Relaxed crystal structures

ZrTiS6 (Pm), relaxed in vdW-DF-cx:
{"group": "Pm", "cell": {"a": 5.028, "b": 3.494, "c": 8.853, "beta": 97.37}, "sites": [["Zr", "1a", 0, 0, 0], ["Ti", "1b", 0.4297, 0.5, 0.6904], ["S", "1a", 0.1863, 0, 0.5254], ["S", "1a", 0.4756, 0, 0.8922], ["S", "1a", 0.5939, 0, 0.5223], ["S", "1b", 0.2529, 0.5, 0.1795], ["S", "1b", 0.8375, 0.5, 0.1846], ["S", "1b", 0.9505, 0.5, 0.7852]]}

ZrTiCl2 (R3m), relaxed in vdW-DF-cx:
{"group": "R3m", "cell": {"a": 3.297, "c": 26.189}, "sites": [["Cl", "3a", 0, 0, 0], ["Zr", "3a", 0, 0, 0.7346], ["Ti", "3a", 0, 0, 0.4869], ["Cl", "3a", 0, 0, 0.2138]]}

MgZr3N2Cl6 (P3m1), relaxed in vdW-DF-cx:
{"group": "P3m1", "cell": {"a": 3.552, "c": 21.727}, "sites": [["Zr", "1b", "1/3", "2/3", 0.0618], ["Zr", "1c", "2/3", "1/3", 0.9399], ["N", "1b", "1/3", "2/3", 0.9612], ["N", "1c", "2/3", "1/3", 0.0406], ["Cl", "1a", 0, 0, 0.1458], ["Cl", "1a", 0, 0, 0.8562], ["Cl", "1c", "2/3", "1/3", 0.2889], ["Zr", "1a", 0, 0, 0.3639], ["Cl", "1c", "2/3", "1/3", 0.4389], ["Cl", "1b", "1/3", "2/3", 0.5808], ["Mg", "1a", 0, 0, 0.646], ["Cl", "1c", "2/3", "1/3", 0.7105]]}
